Relaxed surfaces of Tl2Sb2SeS3 (P-1)

Miller indices refer to the conventional cell with roughly a = 13.0 Å, b = 6.0 Å, c = 6.0 Å, alpha = 91.4°, beta = 86.7°, gamma = 93.5°. A slab's termination, or an adsorbate's site, needn't be the most stable one. Unless it was free, the lattice is the bulk crystal's, which may come from another functional.

A (100) slab (6 S, 4 Sb, 2 Se and 4 Tl atoms), relaxed in r2SCAN:
16
Lattice="6.0495 0 0 0.1826 6.1708 0 0 0 23.6709" pbc="T T F"
Se 4.927 1.008 7.094
S 2.101 4.759 7.261
Sb 1.566 1.065 7.417
Sb 4.618 4.577 7.423
S 1.715 1.343 9.765
S 4.854 4.408 9.777
Tl 4.709 1.381 10.424
Tl 1.779 4.443 10.469
Tl 0.7 2.37 13.247
Tl 3.813 5.48 13.202
S 3.695 2.409 13.905
S 0.738 5.514 13.894
Sb 0.974 5.346 16.248
Sb 3.843 2.687 16.254
S 3.49 5.164 16.41
Se 0.482 2.744 16.577
